Relaxed structures: Pmn21 Cu2ZnSiS4(010) on F-43m AlSb(110)

3 cells of Cu2ZnSiS4(010) on 5 of AlSb(110), with [001] along [001]; the film is strained by +1.1% and −0.2% in the plane and −0.2% along its normal. The learned potential PET-MAD placed the film on the substrate, for up to three pairs of terminations. DFT then relaxed up to 6 Å on each side of the interface, with the rest of the substrate held and the rest of the film rigid, and the same atoms of each slab alone.

The interface (55 Al, 36 Cu, 72 S, 55 Sb, 18 Si and 18 Zn atoms), relaxed in r2SCAN+rVV10:
254
Lattice="0 6.1652 0 -21.7972 0 0 0 0 56" pbc="T T F"
Sb -19.622 1.735 7.352
Sb -15.262 1.735 7.352
Sb -10.903 1.735 7.352
Sb -6.543 1.735 7.352
Sb -2.184 1.735 7.352
Al -17.445 0.486 8.162
Al -13.085 0.486 8.162
Al -8.726 0.486 8.162
Al -4.366 0.486 8.162
Al -0.007 0.486 8.162
Al -19.615 3.056 9.68
Al -15.256 3.056 9.68
Al -10.896 3.056 9.68
Al -6.537 3.056 9.68
Al -2.177 3.056 9.68
Sb -17.436 4.606 9.819
Sb -13.076 4.606 9.819
Sb -8.717 4.606 9.819
Sb -4.357 4.606 9.819
Sb 0.002 4.606 9.819
Sb -19.616 1.57 11.933
Sb -15.257 1.57 11.933
Sb -10.897 1.57 11.933
Sb -6.538 1.57 11.933
Sb -2.178 1.57 11.933
Al -17.439 0.02 11.978
Al -13.079 0.02 11.978
Al -8.72 0.02 11.978
Al -4.36 0.02 11.978
Al -0.001 0.02 11.978
Al -19.617 3.083 14.135
Al -15.258 3.083 14.135
Al -10.899 3.083 14.135
Al -6.539 3.083 14.135
Al -2.18 3.083 14.135
Sb -17.438 4.624 14.135
Sb -13.078 4.624 14.135
Sb -8.719 4.624 14.135
Sb -4.359 4.624 14.135
Sb 0 4.624 14.135
Al -17.438 0 16.315
Al -13.078 0 16.315
Al -8.719 0 16.315
Al -4.359 0 16.315
Al 0 0 16.315
Sb -19.617 1.541 16.315
Sb -15.258 1.541 16.315
Sb -10.899 1.541 16.315
Sb -6.539 1.541 16.315
Sb -2.18 1.541 16.315
Al -19.617 3.083 18.495
Al -15.258 3.083 18.495
Al -10.899 3.083 18.495
Al -6.539 3.083 18.495
Al -2.18 3.083 18.495
Sb -17.438 4.624 18.495
Sb -13.078 4.624 18.495
Sb -8.719 4.624 18.495
Sb -4.359 4.624 18.495
Sb 0 4.624 18.495
Al -17.438 0 20.674
Al -13.078 0 20.674
Al -8.719 0 20.674
Al -4.359 0 20.674
Al 0 0 20.674
Sb -19.617 1.541 20.674
Sb -15.258 1.541 20.674
Sb -10.899 1.541 20.674
Sb -6.539 1.541 20.674
Sb -2.18 1.541 20.674
Al -19.617 3.083 22.854
Al -15.258 3.083 22.854
Al -10.899 3.083 22.854
Al -6.539 3.083 22.854
Al -2.18 3.083 22.854
Sb -17.438 4.624 22.854
Sb -13.078 4.624 22.854
Sb -8.719 4.624 22.854
Sb -4.359 4.624 22.854
Sb 0 4.624 22.854
Al -8.727 0.015 25.029
Al -4.362 0.014 25.03
Sb -19.633 1.503 25.009
Sb -15.253 1.504 25.009
Sb -10.896 1.546 25.017
Sb -6.545 1.543 25.002
Sb -2.193 1.544 25.016
Al -17.443 6.13 25.041
Al -13.066 6.146 25.051
Al -0.022 6.145 25.052
Al -6.549 3.163 27.099
Sb -17.447 4.44 27.15
Al -19.691 2.985 27.215
Al -15.201 2.989 27.212
Al -10.852 3.076 27.191
Al -2.245 3.072 27.191
Sb -13.056 4.564 27.222
Sb -0.04 4.559 27.222
Sb -8.718 4.691 27.253
Sb -4.38 4.689 27.253
Al -17.45 0.259 28.828
Al -12.965 0.031 29.309
Al -0.141 0.027 29.306
Al -8.619 0.179 29.375
Al -4.488 0.177 29.373
Sb -19.671 1.52 29.419
Sb -15.231 1.524 29.415
Sb -10.874 1.632 29.402
Sb -2.23 1.626 29.399
Sb -6.551 1.86 29.384
Cu -8.203 2.656 31.442
S -12.259 4.929 31.427
S -0.869 4.928 31.426
S -8.329 4.963 31.419
S -4.799 4.965 31.422
Cu -11.933 2.656 31.518
Cu -4.931 2.659 31.457
Cu -1.196 2.658 31.519
S -19.315 4.875 31.647
S -15.617 4.877 31.643
Cu -19.343 2.614 31.709
Cu -15.583 2.616 31.706
S -21.21 1.622 32.63
S -13.718 1.622 32.63
Zn -10.318 5.709 32.634
Si -6.565 5.662 32.558
Zn -2.811 5.71 32.633
S -6.571 1.605 32.738
Si -21.003 5.639 32.66
Si -13.928 5.64 32.656
S -17.463 1.847 32.791
S -10.107 1.893 32.763
S -3.026 1.895 32.759
Zn -17.465 5.66 32.82
S -6.569 4.878 34.544
Zn -21.102 2.578 34.715
Zn -13.836 2.577 34.715
S -21.152 4.919 34.666
S -13.783 4.918 34.663
Zn -6.572 2.545 34.828
Si -17.466 2.561 34.797
Si -10.172 2.57 34.784
Si -2.966 2.572 34.781
S -10.179 4.733 34.757
S -2.955 4.735 34.756
S -17.465 4.705 34.932
S -11.891 1.841 35.848
S -1.25 1.842 35.848
Cu -19.326 5.717 35.786
Cu -15.607 5.714 35.793
Cu -11.966 5.738 35.794
Cu -8.362 5.7 35.777
Cu -4.775 5.703 35.77
Cu -1.172 5.738 35.802
S -19.197 1.818 35.853
S -15.738 1.817 35.857
S -8.488 1.814 35.896
S -4.652 1.816 35.891
S -19.37 4.923 37.946
S -12.104 4.923 37.946
S -4.838 4.923 37.946
Cu -19.269 2.647 37.993
Cu -15.679 2.642 38
Cu -12.003 2.647 37.993
Cu -8.413 2.642 38
Cu -4.738 2.647 37.993
Cu -1.147 2.642 38
S -15.554 4.919 37.951
S -8.289 4.919 37.951
S -1.023 4.919 37.951
S -21.101 1.642 38.929
S -13.835 1.642 38.929
S -6.569 1.642 38.929
Si -21.094 5.661 38.997
Si -13.829 5.661 38.997
Si -6.563 5.661 38.997
Zn -17.469 5.655 39.119
Zn -10.203 5.655 39.119
Zn -2.937 5.655 39.119
S -17.475 1.843 39.163
S -10.21 1.843 39.163
S -2.944 1.843 39.163
S -21.11 4.925 41.003
S -13.845 4.925 41.003
S -6.579 4.925 41.003
Zn -21.101 2.572 41.052
Zn -13.836 2.572 41.052
Zn -6.57 2.572 41.052
Si -17.462 2.575 41.17
Si -10.197 2.575 41.17
Si -2.931 2.575 41.17
S -17.47 4.722 41.239
S -10.204 4.722 41.239
S -2.938 4.722 41.239
S -19.187 1.837 42.217
S -15.738 1.837 42.221
S -11.921 1.837 42.217
S -8.472 1.837 42.221
S -4.655 1.837 42.217
S -1.206 1.837 42.221
Cu -19.315 5.727 42.164
Cu -15.639 5.727 42.175
Cu -12.05 5.727 42.164
Cu -8.373 5.727 42.175
Cu -4.784 5.727 42.164
Cu -1.107 5.727 42.175
S -19.364 4.915 44.31
S -15.574 4.916 44.313
S -12.098 4.915 44.31
S -8.308 4.916 44.313
S -4.832 4.915 44.31
S -1.042 4.916 44.313
Cu -19.25 2.642 44.371
Cu -15.674 2.644 44.374
Cu -11.985 2.642 44.371
Cu -8.408 2.644 44.374
Cu -4.719 2.642 44.371
Cu -1.143 2.644 44.374
S -21.098 1.642 45.281
S -13.832 1.642 45.281
S -6.566 1.642 45.281
Si -21.1 5.662 45.331
Si -13.834 5.662 45.331
Si -6.569 5.662 45.331
S -17.465 1.854 45.543
S -10.199 1.854 45.543
S -2.933 1.854 45.543
Zn -17.469 5.668 45.513
Zn -10.203 5.668 45.513
Zn -2.937 5.668 45.513
S -21.105 4.894 47.329
S -13.839 4.894 47.329
S -6.574 4.894 47.329
Zn -21.099 2.502 47.451
Zn -13.833 2.502 47.451
Zn -6.567 2.502 47.451
Si -17.467 2.545 47.589
Si -10.201 2.545 47.589
Si -2.935 2.545 47.589
S -17.473 4.712 47.664
S -10.207 4.712 47.664
S -2.941 4.712 47.664
Cu -19.278 5.971 47.988
Cu -15.669 5.973 47.984
Cu -12.012 5.971 47.988
Cu -8.403 5.973 47.984
Cu -4.747 5.971 47.988
Cu -1.137 5.973 47.984
S -19.19 1.887 48.664
S -15.744 1.889 48.666
S -11.924 1.887 48.664
S -8.478 1.889 48.666
S -4.658 1.887 48.664
S -1.213 1.889 48.666

The strained slab of Pmn21 Cu2ZnSiS4(010) alone (36 Cu, 72 S, 18 Si and 18 Zn atoms), relaxed in r2SCAN+rVV10:
144
Lattice="0 6.1652 0 -21.7972 0 0 0 0 30.24" pbc="T T F"
S -19.375 4.965 6.545
S -15.57 4.966 6.544
S -12.11 4.964 6.544
S -8.305 4.965 6.542
S -4.845 4.966 6.545
S -1.039 4.966 6.543
Cu -19.305 2.867 7.19
Cu -15.642 2.867 7.188
Cu -12.039 2.866 7.19
Cu -8.377 2.866 7.187
Cu -4.773 2.867 7.19
Cu -1.111 2.867 7.188
S -21.107 1.625 7.544
S -13.841 1.625 7.544
S -6.575 1.625 7.544
Si -21.106 5.615 7.616
Si -13.84 5.614 7.616
Si -6.576 5.615 7.615
Zn -17.473 5.592 7.755
Zn -10.207 5.592 7.755
Zn -2.941 5.593 7.755
S -17.473 1.811 7.865
S -10.207 1.81 7.864
S -2.942 1.811 7.865
Zn -21.108 2.597 9.69
Zn -13.842 2.597 9.69
Zn -6.576 2.597 9.69
S -21.107 4.944 9.661
S -13.841 4.944 9.661
S -6.575 4.945 9.661
Si -17.473 2.572 9.873
Si -10.207 2.572 9.873
Si -2.942 2.572 9.873
S -17.472 4.719 9.916
S -10.206 4.718 9.916
S -2.94 4.719 9.916
Cu -19.31 5.727 10.831
Cu -15.635 5.726 10.838
Cu -12.044 5.727 10.831
Cu -8.37 5.726 10.838
Cu -4.779 5.727 10.831
Cu -1.104 5.726 10.838
S -19.215 1.83 10.889
S -15.733 1.829 10.892
S -11.949 1.83 10.889
S -8.467 1.829 10.892
S -4.684 1.83 10.889
S -1.201 1.829 10.892
Cu -19.277 2.642 13.032
Cu -15.686 2.636 13.039
Cu -12.011 2.642 13.032
Cu -8.421 2.636 13.039
Cu -4.745 2.642 13.032
Cu -1.155 2.636 13.039
S -19.378 4.917 12.984
S -15.562 4.913 12.989
S -12.112 4.917 12.984
S -8.296 4.913 12.989
S -4.846 4.917 12.984
S -1.03 4.913 12.989
S -21.109 1.636 13.968
S -13.843 1.636 13.968
S -6.577 1.636 13.968
Si -21.102 5.655 14.035
Si -13.836 5.655 14.035
Si -6.571 5.655 14.035
S -17.483 1.837 14.201
S -10.217 1.837 14.201
S -2.952 1.837 14.201
Zn -17.476 5.65 14.157
Zn -10.21 5.65 14.157
Zn -2.945 5.65 14.157
S -21.118 4.919 16.042
S -13.852 4.919 16.042
S -6.587 4.919 16.042
Zn -21.109 2.567 16.09
Zn -13.843 2.567 16.09
Zn -6.577 2.567 16.09
Si -17.47 2.569 16.208
Si -10.204 2.569 16.208
Si -2.938 2.569 16.208
S -17.478 4.716 16.277
S -10.212 4.716 16.277
S -2.946 4.716 16.277
Cu -19.323 5.721 17.202
Cu -15.646 5.721 17.213
Cu -12.057 5.721 17.202
Cu -8.381 5.721 17.213
Cu -4.792 5.721 17.202
Cu -1.115 5.721 17.213
S -19.195 1.831 17.256
S -15.746 1.832 17.259
S -11.929 1.831 17.256
S -8.48 1.832 17.259
S -4.663 1.831 17.256
S -1.214 1.832 17.259
S -19.372 4.909 19.348
S -12.106 4.909 19.348
S -4.84 4.909 19.348
Cu -19.258 2.636 19.409
Cu -15.682 2.639 19.412
Cu -11.992 2.636 19.409
Cu -8.416 2.639 19.412
Cu -4.726 2.636 19.409
Cu -1.15 2.639 19.412
S -15.582 4.91 19.352
S -8.316 4.91 19.352
S -1.05 4.91 19.352
S -21.105 1.636 20.32
S -13.839 1.636 20.32
S -6.574 1.636 20.32
Si -21.108 5.656 20.37
Si -13.842 5.656 20.37
Si -6.576 5.656 20.37
S -17.473 1.848 20.581
S -10.207 1.848 20.581
S -2.941 1.848 20.581
Zn -17.477 5.662 20.551
Zn -10.211 5.662 20.551
Zn -2.945 5.662 20.551
S -21.113 4.889 22.367
S -13.847 4.889 22.367
S -6.582 4.889 22.367
Zn -21.106 2.497 22.489
Zn -13.841 2.497 22.489
Zn -6.575 2.497 22.489
Si -17.474 2.539 22.627
Si -10.209 2.539 22.627
Si -2.943 2.539 22.627
S -17.48 4.706 22.702
S -10.214 4.706 22.702
S -2.949 4.706 22.702
Cu -19.286 5.965 23.026
Cu -15.677 5.967 23.022
Cu -12.02 5.965 23.026
Cu -8.411 5.967 23.022
Cu -4.754 5.965 23.026
Cu -1.145 5.967 23.022
S -19.197 1.881 23.702
S -15.752 1.884 23.704
S -11.932 1.881 23.702
S -8.486 1.884 23.704
S -4.666 1.881 23.702
S -1.22 1.884 23.704
